Relaxed crystal structures

Cs8In27Sb19 (R3), relaxed in r2SCAN+rVV10:
{"group": "R3", "cell": {"a": 17.437, "c": 21.402}, "sites": [["Cs", "3a", 0, 0, 0], ["Cs", "3a", 0, 0, 0.5004], ["Cs", "9b", 0.2495, 0.0016, 0.2485], ["Cs", "9b", 0.0848, 0.6651, 0.4174], ["In", "9b", 0.7523, 0.0017, 0.2497], ["Sb", "9b", 0.5871, 0.6676, 0.4161], ["Sb", "9b", 0.8607, 0.0291, 0.1417], ["Sb", "9b", 0.0698, 0.8229, 0.9331], ["In", "9b", 0.1514, 0.9912, 0.859], ["In", "9b", 0.9426, 0.1829, 0.0605], ["Sb", "9b", 0.2449, 0.1782, 0.5642], ["Sb", "9b", 0.8302, 0.9688, 0.3586], ["In", "9b", 0.7634, 0.8144, 0.4377], ["In", "9b", 0.1575, 0.0167, 0.6455], ["Sb", "3a", 0, 0, 0.816], ["In", "3a", 0, 0, 0.1856], ["In", "9b", 0.1255, 0.245, 0.0622], ["In", "9b", 0.8841, 0.7528, 0.9439], ["In", "3a", 0, 0, 0.6865], ["In", "3a", 0, 0, 0.3143], ["Sb", "9b", 0.1276, 0.2472, 0.56], ["In", "9b", 0.8837, 0.7511, 0.4356]]}

Rb8In27Sb19 (R3), relaxed in r2SCAN+rVV10:
{"group": "R3", "cell": {"a": 17.377, "c": 21.348}, "sites": [["Rb", "3a", 0, 0, 0], ["Rb", "3a", 0, 0, 0.4993], ["Rb", "9b", 0.2477, 0.0052, 0.2488], ["Rb", "9b", 0.083, 0.663, 0.4172], ["In", "9b", 0.7519, 0.0009, 0.2492], ["Sb", "9b", 0.5875, 0.668, 0.4158], ["Sb", "9b", 0.8609, 0.0297, 0.1412], ["Sb", "9b", 0.0701, 0.8228, 0.9316], ["In", "9b", 0.1521, 0.9913, 0.8589], ["In", "9b", 0.9425, 0.183, 0.0605], ["Sb", "9b", 0.2449, 0.1774, 0.5639], ["Sb", "9b", 0.8295, 0.9675, 0.3579], ["In", "9b", 0.7639, 0.8144, 0.4374], ["In", "9b", 0.1582, 0.0175, 0.6452], ["Sb", "3a", 0, 0, 0.8167], ["In", "3a", 0, 0, 0.1849], ["In", "9b", 0.1256, 0.2444, 0.0609], ["In", "9b", 0.884, 0.7522, 0.9438], ["In", "3a", 0, 0, 0.6867], ["In", "3a", 0, 0, 0.3139], ["Sb", "9b", 0.1269, 0.2461, 0.5596], ["In", "9b", 0.8844, 0.7512, 0.4349]]}

Cs3In10Sb7 (Cc), relaxed in r2SCAN+rVV10:
{"group": "Cc", "cell": {"a": 17.799, "b": 17.799, "c": 12.562, "beta": 135.04}, "sites": [["Cs", "4a", 0, 0.884, 0.05], ["Cs", "4a", 0.0368, 0.4984, 0.3522], ["Cs", "4a", 0.2838, 0.2515, 0.3523], ["Sb", "4a", 0.2287, 0.9329, 0.6048], ["Sb", "4a", 0.8432, 0.9341, 0.2195], ["Sb", "4a", 0.0349, 0.1256, 0.2199], ["Sb", "4a", 0.3447, 0.817, 0.6048], ["Sb", "4a", 0.3454, 0.8155, 0.2201], ["Sb", "4a", 0.1533, 0.6237, 0.2197], ["Sb", "4a", 0.0341, 0.6252, 0.6001], ["In", "4a", 0.8359, 0.9307, 0.5918], ["In", "4a", 0.2381, 0.9301, 0.9873], ["In", "4a", 0.033, 0.1353, 0.9869], ["In", "4a", 0.7241, 0.8189, 0.5919], ["In", "4a", 0.7171, 0.8195, 0.9863], ["In", "4a", 0.9223, 0.6148, 0.9867], ["In", "4a", 0.0367, 0.72, 0.7945], ["In", "4a", 0.7253, 0.0308, 0.7935], ["In", "4a", 0.3497, 0.0335, 0.4141], ["In", "4a", 0.0326, 0.7165, 0.4138]]}

Rb3In10Sb7 (Cc), relaxed in r2SCAN+rVV10:
{"group": "Cc", "cell": {"a": 17.759, "b": 17.757, "c": 12.565, "beta": 135.23}, "sites": [["Rb", "4a", 0.023, 0.8482, 0.018], ["Rb", "4a", 0.033, 0.4991, 0.3403], ["Rb", "4a", 0.2805, 0.2513, 0.3398], ["Sb", "4a", 0.2239, 0.9331, 0.5912], ["Sb", "4a", 0.8383, 0.9345, 0.2076], ["Sb", "4a", 0.0306, 0.1278, 0.2062], ["Sb", "4a", 0.3397, 0.8174, 0.5915], ["Sb", "4a", 0.3404, 0.8164, 0.2058], ["Sb", "4a", 0.1491, 0.6249, 0.2072], ["Sb", "4a", 0.0308, 0.6241, 0.5875], ["In", "4a", 0.8326, 0.9315, 0.5796], ["In", "4a", 0.2333, 0.9307, 0.9724], ["In", "4a", 0.0283, 0.1358, 0.9734], ["In", "4a", 0.7208, 0.8199, 0.5793], ["In", "4a", 0.7135, 0.8202, 0.9753], ["In", "4a", 0.9182, 0.6145, 0.9742], ["In", "4a", 0.0327, 0.7174, 0.7788], ["In", "4a", 0.7223, 0.0294, 0.7823], ["In", "4a", 0.3453, 0.0336, 0.4], ["In", "4a", 0.0281, 0.716, 0.4008]]}

Rb8In27Sb19 (C2), relaxed in r2SCAN+rVV10:
{"group": "C2", "cell": {"a": 17.462, "b": 17.411, "c": 12.265, "beta": 89.72}, "sites": [["Rb", "4c", 0.7526, 0, 0.7558], ["Rb", "2a", 0, 0.7495, 0], ["Rb", "2b", 0, 0.749, 0.5], ["Rb", "4c", 0.1217, 0.1223, 0.7699], ["Rb", "4c", 0.3736, 0.874, 0.7632], ["Sb", "4c", 0.9055, 0.1519, 0.863], ["Sb", "4c", 0.5964, 0.8385, 0.8599], ["Sb", "4c", 0.807, 0.9464, 0.063], ["Sb", "4c", 0.8078, 0.9446, 0.4393], ["Sb", "4c", 0.9603, 0.8988, 0.751], ["Sb", "4c", 0.6477, 0.211, 0.7514], ["Sb", "4c", 0.5662, 0.001, 0.5642], ["Sb", "4c", 0.7552, 0.8181, 0.5627], ["Sb", "2b", 0, 0.2465, 0.5], ["Sb", "4c", 0.1243, 0.6256, 0.2501], ["In", "4c", 0.9028, 0.1483, 0.6298], ["In", "4c", 0.5978, 0.8452, 0.6228], ["In", "4c", 0.6891, 0.0627, 0.0499], ["In", "4c", 0.6917, 0.0709, 0.448], ["In", "4c", 0.8389, 0.7871, 0.7627], ["In", "4c", 0.5356, 0.0832, 0.7659], ["In", "4c", 0.7538, 0.1895, 0.5783], ["In", "4c", 0.9369, -0.0032, 0.568], ["In", "4c", 0.5689, -0.0122, 0.9454], ["In", "4c", 0.7515, 0.1855, 0.9305], ["In", "4c", 0.7473, 0.8172, 0.9465], ["In", "4c", 0.9355, -0.0022, 0.9357], ["In", "2a", 0, 0.2449, 0], ["In", "4c", 0.8768, 0.873, 0.2473]]}

Rb6In23Sb17 (P3), relaxed in r2SCAN+rVV10:
{"group": "P3", "cell": {"a": 12.373, "c": 12.305}, "sites": [["Rb", "3d", 0.496, -0.0039, 0], ["Rb", "1a", 0, 0, 0.2457], ["Rb", "1a", 0, 0, 0.7608], ["Rb", "1b", "1/3", "2/3", 0.5708], ["In", "3d", 0.2734, 0.1408, -0.006], ["In", "3d", 0.425, 0.2192, 0.805], ["In", "1c", "2/3", "1/3", 0.1299], ["In", "3d", 0.2207, 0.4251, 0.1911], ["In", "3d", 0.2061, 0.4155, 0.8123], ["In", "1b", "1/3", "2/3", 0.1173], ["In", "3d", 0.7599, 0.0024, 0.5088], ["In", "3d", 0.363, -0.012, 0.3189], ["In", "3d", 0.3741, 0.0056, 0.6922], ["Sb", "3d", 0.4139, 0.2081, 0.1991], ["Sb", "1c", "2/3", "1/3", 0.8969], ["Sb", "3d", 0.1276, 0.2589, 0.0076], ["Sb", "1b", "1/3", "2/3", 0.8893], ["Sb", "3d", 0.2309, -0.0003, 0.5065], ["Sb", "3d", 0.6152, 0.0033, 0.3241], ["Sb", "3d", 0.6051, -0.006, 0.6858]]}

Rb8In27Sb19 (R3m), relaxed in r2SCAN+rVV10:
{"group": "R3m", "cell": {"a": 17.297, "c": 21.035}, "sites": [["Rb", "3a", 0, 0, 0.187], ["Rb", "3a", 0, 0, 0.6909], ["Rb", "9b", 0.8791, 0.1209, 0.9387], ["Rb", "9b", 0.8753, 0.1247, 0.4405], ["In", "3a", 0, 0, -0.0021], ["In", "3a", 0, 0, 0.505], ["In", "3a", 0, 0, 0.863], ["Sb", "3a", 0, 0, 0.3659], ["Sb", "9b", 0.0917, 0.9083, 0.0502], ["Sb", "9b", 0.0924, 0.9076, 0.5512], ["In", "9b", 0.0886, 0.9114, 0.8276], ["In", "9b", 0.0929, 0.9071, 0.3303], ["In", "9b", 0.145, 0.855, 0.9348], ["In", "9b", 0.1475, 0.8525, 0.4384], ["In", "18c", 0.9622, 0.7623, 0.1237], ["In", "18c", 0.9606, 0.759, 0.6249], ["Sb", "18c", 0.2503, 0.0013, 0.2548], ["Sb", "18c", 0.2508, -0.0017, 0.7551]]}

Rb8In27Sb19 (P-4), relaxed in r2SCAN+rVV10:
{"group": "P-4", "cell": {"a": 12.2, "c": 12.226}, "sites": [["Rb", "4h", 0.6923, 0.1804, 0.936], ["Rb", "4h", 0.692, 0.8178, 0.5664], ["In", "1a", 0, 0, 0], ["In", "2g", 0, 0.5, 0.2511], ["In", "4h", 0.5819, 0.0796, 0.3909], ["In", "4h", 0.5831, 0.9207, 0.1107], ["In", "4h", 0.8586, 0.074, 0.6719], ["In", "4h", 0.8594, 0.9189, 0.8417], ["In", "4h", 0.5814, 0.3598, 0.669], ["In", "4h", 0.4196, 0.3597, 0.8312], ["Sb", "4h", 0.638, 0.1391, 0.6113], ["Sb", "4h", 0.6352, 0.8611, 0.8876], ["Sb", "1b", 0, 0, 0.5], ["Sb", "1c", 0.5, 0.5, 0], ["Sb", "1d", 0.5, 0.5, 0.5], ["Sb", "4h", 0.7508, 0.5004, 0.75], ["Sb", "4h", 0.7529, 0.0012, 0.2522]]}
